Relaxed structures from a DFT study of one Rh atom on free-standing pristine hexagonal bilayer SiO2

They can include metastable forms and reference structures, such as a clean host or a free molecule. Learned potentials proposed many of the starting structures, and made any amorphous part.

A slab (56 O, 1 Rh and 28 Si atoms, net moment 1 μB), relaxed in r2SCAN+rVV10:
85
Lattice="13.1546 4.5569 0 -10.5236 9.1137 0 0 0 18" pbc="T T F"
O -1.343 2.312 6.846
O 1.295 2.257 6.846
O -5.247 4.557 6.844
O 0.019 4.558 6.831
O 10.544 4.568 6.849
O -6.57 6.824 6.838
O -1.321 6.826 6.843
O 3.93 6.814 6.842
O 6.552 6.845 6.85
O 9.179 6.818 6.838
O -3.943 6.856 6.85
O 1.304 6.851 6.838
O -7.883 9.104 6.849
O 2.642 9.113 6.831
O 1.314 11.385 6.846
O 3.952 11.389 6.846
O 3.927 2.278 6.851
O 5.265 4.543 6.859
O -2.603 9.128 6.858
O -3.957 11.377 6.867
O -1.318 11.423 6.851
Si 2.615 1.507 7.383
Si -0.008 3.041 7.376
Si 5.248 3.024 7.395
Si -5.25 6.077 7.381
Si 0 6.074 7.374
Si 5.248 6.066 7.386
Si 10.51 6.088 7.379
Si -7.884 7.584 7.379
Si -2.622 7.606 7.386
Si 2.626 7.597 7.374
Si 7.876 7.594 7.381
Si -2.621 10.647 7.395
Si 2.635 10.63 7.375
Si 0.012 12.164 7.383
O 2.62 1.511 8.997
O 5.233 3.009 9.008
O -0.005 3.065 8.987
O -5.235 6.072 8.993
O -0.001 6.07 8.986
O 5.238 6.056 8.998
O 10.476 6.105 8.989
O -7.851 7.567 8.989
O -2.612 7.616 8.998
O 2.627 7.601 8.986
O 7.861 7.599 8.993
O 2.631 10.606 8.987
O -2.606 10.663 9.008
O 0.006 12.16 8.997
Si 2.575 1.474 10.599
Si -0.043 3.049 10.591
Si 5.228 3.007 10.618
Si -5.224 6.082 10.604
Si 0.015 6.068 10.598
Si 5.225 6.061 10.609
Si 10.499 6.131 10.594
Si -7.873 7.54 10.594
Si -2.599 7.61 10.609
Si 2.611 7.602 10.598
Si 7.85 7.589 10.604
Si 2.668 10.621 10.591
Si -2.601 10.664 10.618
Si 0.052 12.197 10.599
O 3.904 2.224 11.144
O 6.575 2.279 11.145
O -1.458 2.504 11.144
O 5.201 4.535 11.144
O -5.264 4.557 11.137
O 0.092 4.556 11.139
O -3.905 6.833 11.144
O -1.3 6.822 11.141
O 1.313 6.834 11.142
O 6.53 6.839 11.144
O 9.125 6.766 11.142
O -6.5 6.904 11.142
O 3.926 6.851 11.142
O -2.576 9.136 11.144
O 2.531 9.114 11.139
O 4.084 11.166 11.144
O -1.277 11.447 11.145
Rh 0.004 0.004 11.169
O 1.215 2.18 11.16
O 10.632 4.61 11.16
O -8.004 9.061 11.161
O 1.413 11.494 11.159

A slab (56 O, 1 Rh and 28 Si atoms, net moment 1 μB), relaxed in r2SCAN+rVV10:
85
Lattice="13.1546 4.5569 0 -10.5236 9.1137 0 0 0 18" pbc="T T F"
O -1.322 2.267 5.572
O 1.31 2.254 5.573
O 3.941 2.268 5.572
O 0.005 4.539 5.571
O 5.267 4.54 5.573
O 10.528 4.539 5.572
O -6.583 6.811 5.573
O -3.953 6.824 5.572
O -1.322 6.812 5.572
O 1.31 6.825 5.573
O 3.941 6.812 5.572
O 6.571 6.824 5.573
O 9.202 6.811 5.572
O -7.887 9.096 5.572
O -2.627 9.096 5.572
O 2.636 9.097 5.572
O 7.898 9.096 5.573
O -3.952 11.369 5.573
O -1.321 11.38 5.572
O 1.309 11.368 5.572
O 3.94 11.382 5.572
Si 2.63 1.501 6.109
Si -0.002 3.02 6.106
Si 5.26 3.021 6.11
Si -5.265 6.058 6.11
Si -0.002 6.059 6.106
Si 5.26 6.058 6.11
Si 10.52 6.058 6.109
Si -7.895 7.577 6.109
Si -2.635 7.578 6.109
Si 2.629 7.578 6.109
Si 7.89 7.577 6.11
Si -2.633 10.615 6.109
Si 2.629 10.616 6.109
Si -0.002 12.134 6.109
O 2.63 1.501 7.72
O -0.003 3.023 7.719
O 5.259 3.021 7.721
O -5.264 6.058 7.721
O -0.003 6.056 7.719
O 5.259 6.059 7.721
O 10.521 6.058 7.721
O -7.895 7.578 7.721
O -2.634 7.577 7.72
O 2.629 7.578 7.72
O 7.891 7.577 7.721
O -2.633 10.615 7.721
O 2.629 10.615 7.721
O -0.003 12.134 7.721
Si 2.634 1.499 9.332
Si -0.002 3.007 9.328
Si 5.261 3.022 9.333
Si -5.265 6.057 9.333
Si -0.003 6.071 9.329
Si 5.26 6.058 9.333
Si 10.517 6.056 9.332
Si -7.895 7.577 9.333
Si -2.638 7.579 9.332
Si 2.633 7.58 9.332
Si 7.89 7.577 9.333
Si -2.634 10.616 9.333
Si 2.629 10.617 9.333
Si -0.003 12.133 9.333
O -1.32 2.26 9.867
O 1.316 2.259 9.866
O 3.945 2.262 9.869
O -0.001 4.539 9.861
O 5.26 4.54 9.869
O 10.52 4.538 9.869
O -6.581 6.815 9.869
O -3.951 6.818 9.869
O -1.321 6.818 9.867
O 1.315 6.82 9.867
O 3.944 6.818 9.869
O 6.575 6.818 9.869
O 9.205 6.817 9.869
O -7.892 9.096 9.869
O -2.635 9.097 9.869
O 2.631 9.098 9.869
O 7.891 9.096 9.869
O -3.948 11.376 9.869
O -1.317 11.373 9.869
O 1.313 11.374 9.868
O 3.943 11.377 9.868
Rh 0.103 4.526 12.429

A slab (56 O, 1 Rh and 28 Si atoms, net moment 3 μB), relaxed in r2SCAN+rVV10:
85
Lattice="13.1546 4.5569 0 -10.5236 9.1137 0 0 0 18" pbc="T T F"
O -1.318 2.302 6.849
O 1.309 2.28 6.846
O 3.935 2.299 6.832
O 0.014 4.572 6.838
O 5.296 4.555 6.843
O 10.56 4.552 6.846
O 1.301 6.859 6.845
O -7.879 9.119 6.847
O -2.613 9.116 6.843
O 2.668 9.1 6.838
O 1.293 11.346 6.847
O -3.961 11.369 6.839
O -1.332 11.419 6.831
O 3.92 11.414 6.849
O -5.236 4.558 6.867
O -6.61 6.812 6.852
O -1.342 6.822 6.85
O 3.944 6.802 6.85
O 9.211 6.813 6.852
O -3.98 6.863 6.859
O 6.58 6.856 6.859
Si 2.629 1.526 7.376
Si 5.261 3.035 7.375
Si 0.003 3.054 7.379
Si -5.282 6.08 7.395
Si -0.009 6.089 7.381
Si 5.276 6.071 7.387
Si 10.54 6.07 7.383
Si -7.912 7.601 7.384
Si -2.648 7.6 7.387
Si 2.637 7.583 7.381
Si 7.91 7.592 7.395
Si -2.631 10.636 7.375
Si 2.626 10.617 7.379
Si 0 12.145 7.376
O 2.652 1.535 8.987
O 5.256 3.034 8.987
O 0.001 3.091 8.99
O -5.302 6.084 9.008
O -0.013 6.104 8.993
O 5.289 6.068 8.998
O 10.534 6.072 8.998
O -7.906 7.599 8.998
O -2.661 7.603 8.998
O 2.641 7.568 8.993
O 7.93 7.587 9.008
O -2.627 10.638 8.987
O 2.628 10.579 8.99
O -0.024 12.136 8.987
Si 2.62 1.56 10.592
Si 5.263 3.019 10.598
Si 0.035 3.085 10.594
Si -5.306 6.088 10.619
Si -0.027 6.109 10.605
Si 5.291 6.054 10.609
Si 10.589 6.052 10.6
Si -7.961 7.619 10.6
Si -2.663 7.618 10.609
Si 2.655 7.563 10.605
Si 7.934 7.583 10.619
Si 2.593 10.586 10.594
Si -2.634 10.652 10.598
Si 0.009 12.111 10.591
O 3.992 2.196 11.14
O 6.575 2.277 11.143
O 1.44 2.514 11.145
O 5.259 4.534 11.142
O -5.261 4.557 11.146
O -0.1 4.593 11.142
O -6.647 6.843 11.144
O 1.313 6.837 11.138
O 3.964 6.794 11.144
O 6.623 6.798 11.145
O 9.274 6.826 11.144
O -3.996 6.876 11.145
O -1.337 6.875 11.144
O -2.627 9.137 11.142
O 2.732 9.079 11.142
O 1.186 11.154 11.143
O -1.365 11.478 11.14
O -1.217 2.212 11.161
O 10.66 4.521 11.16
Rh 13.153 4.555 11.169
O -8.029 9.15 11.16
O 3.843 11.462 11.161

A slab (56 O, 1 Rh and 28 Si atoms, net moment 3 μB), relaxed in r2SCAN+rVV10:
85
Lattice="13.1546 4.5569 0 -10.5236 9.1137 0 0 0 18" pbc="T T F"
O -1.323 2.28 6.841
O 1.313 2.288 6.84
O 10.486 4.561 6.806
O 1.312 6.837 6.84
O 3.947 6.834 6.843
O -7.906 9.111 6.841
O -2.621 9.118 6.843
O 7.883 9.12 6.846
O 1.261 11.312 6.778
O -3.959 11.386 6.84
O 3.956 11.359 6.805
O 3.936 2.272 6.865
O -0.006 4.556 6.865
O 5.255 4.554 6.854
O -6.583 6.848 6.871
O -3.951 6.844 6.852
O -1.32 6.833 6.854
O 6.578 6.831 6.851
O 9.211 6.847 6.872
O 2.638 9.117 6.912
O -1.328 11.417 6.911
Si 2.614 1.513 7.386
Si -0.006 3.031 7.386
Si 5.255 3.034 7.388
Si -5.265 6.081 7.389
Si -0.001 6.079 7.388
Si 5.26 6.074 7.387
Si 10.525 6.068 7.382
Si -7.916 7.594 7.381
Si -2.633 7.6 7.387
Si 2.63 7.583 7.392
Si 7.886 7.603 7.389
Si -2.646 10.633 7.392
Si 2.617 10.662 7.368
Si 0.023 12.166 7.368
O 2.598 1.499 9
O -0.01 3.01 9
O 5.265 3.035 9
O 10.543 6.041 9
O -5.255 6.073 9
O 0.005 6.088 9
O 5.258 6.078 9
O 2.627 7.542 9
O -7.948 7.596 9
O -2.634 7.606 9
O 7.877 7.611 9
O -2.68 10.612 9
O 2.612 10.752 9
O 0.104 12.207 9
Rh 2.346 13.173 9
Si 2.615 1.514 10.613
Si -0.006 3.033 10.613
Si 5.255 3.035 10.611
Si -5.265 6.082 10.61
Si -0.001 6.08 10.611
Si 5.26 6.075 10.612
Si 10.525 6.069 10.618
Si -7.916 7.595 10.618
Si -2.632 7.601 10.612
Si 2.631 7.584 10.608
Si 7.887 7.603 10.61
Si -2.645 10.634 10.608
Si 2.617 10.662 10.631
Si 0.023 12.167 10.631
O 3.938 2.27 11.135
O -0.009 4.557 11.135
O 5.252 4.554 11.146
O -3.949 6.842 11.148
O -1.318 6.838 11.146
O 6.58 6.829 11.148
O -6.581 6.852 11.128
O 9.213 6.851 11.128
O 2.636 9.118 11.087
O -1.326 11.416 11.088
O -1.321 2.278 11.158
O 1.315 2.291 11.159
O 6.567 2.276 11.16
O 10.484 4.562 11.193
O 1.314 6.835 11.159
O 3.949 6.838 11.157
O -7.909 9.112 11.158
O -2.624 9.119 11.157
O 7.88 9.121 11.153
O 1.263 11.315 11.222
O 3.958 11.357 11.194

A slab (56 O and 28 Si atoms), relaxed in r2SCAN+rVV10:
84
Lattice="13.1546 4.5569 0 -10.5236 9.1137 0 0 0 18" pbc="T T F"
O -1.307 2.253 6.852
O 1.324 2.304 6.852
O 3.955 2.253 6.852
O 6.586 2.303 6.852
O -0.035 4.557 6.852
O 5.226 4.557 6.852
O 10.488 4.557 6.852
O -3.939 6.81 6.852
O 1.323 6.811 6.852
O 6.586 6.81 6.852
O -6.57 6.86 6.852
O -1.308 6.859 6.852
O 3.954 6.861 6.852
O 9.217 6.861 6.852
O -7.928 9.114 6.852
O -2.666 9.114 6.852
O 2.595 9.114 6.851
O 7.857 9.114 6.852
O -1.307 11.367 6.851
O 1.324 11.418 6.853
O 3.955 11.367 6.852
Si 2.625 1.519 7.388
Si -0.006 3.038 7.388
Si 5.255 3.038 7.388
Si -5.269 6.076 7.388
Si -0.006 6.076 7.388
Si 5.255 6.076 7.388
Si 10.518 6.076 7.388
Si -7.899 7.595 7.388
Si -2.637 7.595 7.388
Si 2.624 7.595 7.388
Si 7.886 7.595 7.388
Si -2.637 10.633 7.388
Si 2.625 10.633 7.388
Si -0.006 12.152 7.388
O 2.625 1.519 9
O -0.006 3.038 9
O 5.255 3.038 9
O -5.269 6.076 9
O -0.006 6.076 9
O 5.256 6.076 9
O 10.518 6.077 9
O -7.899 7.595 9
O -2.637 7.595 9
O 2.625 7.596 9
O 7.887 7.595 9
O -2.636 10.633 9
O 2.625 10.633 9
O -0.007 12.152 9
Si 2.625 1.52 10.612
Si -0.005 3.039 10.612
Si 5.256 3.039 10.612
Si -5.268 6.077 10.612
Si -0.006 6.077 10.612
Si 5.256 6.076 10.612
Si 10.518 6.077 10.612
Si -7.899 7.596 10.611
Si -2.637 7.596 10.612
Si 2.625 7.596 10.612
Si 7.887 7.595 10.612
Si -2.636 10.634 10.612
Si 2.625 10.634 10.612
Si -0.006 12.153 10.612
O -1.305 2.251 11.148
O 1.326 2.307 11.148
O 3.957 2.251 11.148
O 6.588 2.308 11.148
O -0.038 4.558 11.148
O 5.223 4.558 11.148
O 10.486 4.558 11.148
O -3.937 6.808 11.148
O 1.326 6.809 11.148
O 6.588 6.807 11.148
O -6.567 6.864 11.148
O -1.306 6.864 11.148
O 3.957 6.865 11.148
O 9.219 6.864 11.148
O -7.931 9.115 11.148
O -2.669 9.115 11.148
O 2.593 9.115 11.148
O 7.854 9.114 11.148
O -1.305 11.365 11.148
O 1.326 11.421 11.148
O 3.956 11.366 11.148
